Relaxed crystal structures

Cr8SnMo7F48 (R-3), relaxed in r2SCAN+U:
{"group": "R-3", "cell": {"a": 10.183, "c": 27.834}, "sites": [["Cr", "6c", 0, 0, 0.25], ["Cr", "18f", 0.0032, 0.5015, 0.2493], ["Sn", "3a", 0, 0, 0], ["Mo", "3b", 0, 0, 0.5], ["Mo", "9d", 0.5, 0, 0.5], ["Mo", "9e", 0.5, 0, 0], ["F", "18f", 0.0061, 0.186, 0.6229], ["F", "18f", 0.0083, 0.1892, 0.1235], ["F", "18f", 0.0084, 0.6892, 0.6234], ["F", "18f", 0.0092, 0.6873, 0.1242], ["F", "18f", 0.0138, 0.1592, 0.2899], ["F", "18f", 0.0141, 0.1592, 0.7899], ["F", "18f", 0.0166, 0.8446, 0.5432], ["F", "18f", 0.0204, 0.8434, 0.0442]]}

Cr8ZrMo7F48 (R-3), relaxed in r2SCAN+U:
{"group": "R-3", "cell": {"a": 10.202, "c": 27.881}, "sites": [["Cr", "6c", 0, 0, 0.25], ["Cr", "18f", 0.0032, 0.5005, 0.2493], ["Zr", "3a", 0, 0, 0], ["Mo", "3b", 0, 0, 0.5], ["Mo", "9d", 0.5, 0, 0.5], ["Mo", "9e", 0.5, 0, 0], ["F", "18f", 0.0062, 0.8186, 0.1229], ["F", "18f", 0.007, 0.819, 0.6234], ["F", "18f", 0.0083, 0.3197, 0.1238], ["F", "18f", 0.0092, 0.3211, 0.6243], ["F", "18f", 0.0145, 0.8551, 0.2899], ["F", "18f", 0.0154, 0.1712, 0.5432], ["F", "18f", 0.0147, 0.8555, 0.7899], ["F", "18f", 0.02, 0.1696, 0.0426]]}

FeCr8Mo7F48 (R-3), relaxed in r2SCAN+U:
{"group": "R-3", "cell": {"a": 10.117, "c": 27.64}, "sites": [["Fe", "3a", 0, 0, 0], ["Cr", "6c", 0, 0, 0.25], ["Cr", "18f", 0.0045, 0.5014, 0.7491], ["Mo", "3b", 0, 0, 0.5], ["Mo", "9d", 0.5, 0, 0.5], ["Mo", "9e", 0.5, 0, 0], ["F", "18f", 0.0042, 0.6866, 0.1214], ["F", "18f", 0.0047, 0.6822, 0.6226], ["F", "18f", 0.0072, 0.1834, 0.1234], ["F", "18f", 0.0102, 0.1584, 0.2902], ["F", "18f", 0.0099, 0.1583, 0.7902], ["F", "18f", 0.0113, 0.1895, 0.6243], ["F", "18f", 0.024, 0.8562, 0.0409], ["F", "18f", 0.0247, 0.8471, 0.5433]]}

FeCr8Mo7F48 (R-3), relaxed in r2SCAN:
{"group": "R-3", "cell": {"a": 10.128, "c": 27.52}, "sites": [["Fe", "3a", 0, 0, 0], ["Cr", "6c", 0, 0, 0.25], ["Cr", "18f", 0.0043, 0.5016, 0.7491], ["Mo", "3b", 0, 0, 0.5], ["Mo", "9d", 0.5, 0, 0.5], ["Mo", "9e", 0.5, 0, 0], ["F", "18f", 0.0041, 0.6842, 0.6227], ["F", "18f", 0.0037, 0.688, 0.1217], ["F", "18f", 0.0066, 0.1853, 0.1236], ["F", "18f", 0.0102, 0.1906, 0.6244], ["F", "18f", 0.0124, 0.1592, 0.7903], ["F", "18f", 0.0127, 0.1592, 0.2903], ["F", "18f", 0.0252, 0.857, 0.0411], ["F", "18f", 0.0262, 0.8495, 0.5432]]}

BiCr8Mo7F48 (R-3), relaxed in r2SCAN+U:
{"group": "R-3", "cell": {"a": 10.183, "c": 27.968}, "sites": [["Bi", "3a", 0, 0, 0], ["Cr", "6c", 0, 0, 0.25], ["Cr", "18f", 0.007, 0.5019, 0.2485], ["Mo", "3b", 0, 0, 0.5], ["Mo", "9d", 0.5, 0, 0.5], ["Mo", "9e", 0.5, 0, 0], ["F", "18f", 0.0021, 0.1819, 0.6219], ["F", "18f", 0.0065, 0.6532, 0.7932], ["F", "18f", 0.009, 0.1918, 0.1232], ["F", "18f", 0.0127, 0.6938, 0.6244], ["F", "18f", 0.0128, 0.8435, 0.5435], ["F", "18f", 0.0139, 0.8284, 0.0473], ["F", "18f", 0.0156, 0.1598, 0.2897], ["F", "18f", 0.0157, 0.1598, 0.7897]]}

Cr8Mo7SbF48 (R-3), relaxed in r2SCAN+U:
{"group": "R-3", "cell": {"a": 10.176, "c": 27.905}, "sites": [["Cr", "6c", 0, 0, 0.25], ["Cr", "18f", 0.005, 0.5016, 0.7489], ["Mo", "3a", 0, 0, 0], ["Mo", "9d", 0.5, 0, 0.5], ["Mo", "9e", 0.5, 0, 0], ["Sb", "3b", 0, 0, 0.5], ["F", "18f", 0.004, 0.1837, 0.1224], ["F", "18f", 0.0084, 0.655, 0.2922], ["F", "18f", 0.0087, 0.1904, 0.6233], ["F", "18f", 0.0107, 0.6915, 0.1239], ["F", "18f", 0.0146, 0.1595, 0.7898], ["F", "18f", 0.0148, 0.1595, 0.2898], ["F", "18f", 0.0149, 0.8441, 0.0434], ["F", "18f", 0.0162, 0.8345, 0.546]]}

Cr8WMo7F48 (R-3), relaxed in r2SCAN+U:
{"group": "R-3", "cell": {"a": 10.134, "c": 27.786}, "sites": [["Cr", "6c", 0, 0, 0.25], ["Cr", "18f", 0.0003, 0.5001, 0.2499], ["W", "3a", 0, 0, 0], ["Mo", "3b", 0, 0, 0.5], ["Mo", "9d", 0.5, 0, 0.5], ["Mo", "9e", 0.5, 0, 0], ["F", "18f", 0.0078, 0.1864, 0.1233], ["F", "18f", 0.0076, 0.1861, 0.6233], ["F", "18f", 0.008, 0.6862, 0.1235], ["F", "18f", 0.0081, 0.6866, 0.6234], ["F", "18f", 0.012, 0.1589, 0.29], ["F", "18f", 0.012, 0.159, 0.79], ["F", "18f", 0.0191, 0.8445, 0.0436], ["F", "18f", 0.0192, 0.845, 0.5434]]}

Cr8HfMo7F48 (R-3), relaxed in r2SCAN+U:
{"group": "R-3", "cell": {"a": 10.202, "c": 27.872}, "sites": [["Cr", "6c", 0, 0, 0.25], ["Cr", "18f", 0.003, 0.5003, 0.2493], ["Hf", "3a", 0, 0, 0], ["Mo", "3b", 0, 0, 0.5], ["Mo", "9d", 0.5, 0, 0.5], ["Mo", "9e", 0.5, 0, 0], ["F", "18f", 0.006, 0.8188, 0.1229], ["F", "18f", 0.0073, 0.819, 0.6235], ["F", "18f", 0.0079, 0.3192, 0.1236], ["F", "18f", 0.009, 0.3212, 0.6243], ["F", "18f", 0.0143, 0.855, 0.2899], ["F", "18f", 0.0146, 0.8554, 0.7899], ["F", "18f", 0.0158, 0.1714, 0.5432], ["F", "18f", 0.0203, 0.1686, 0.042]]}
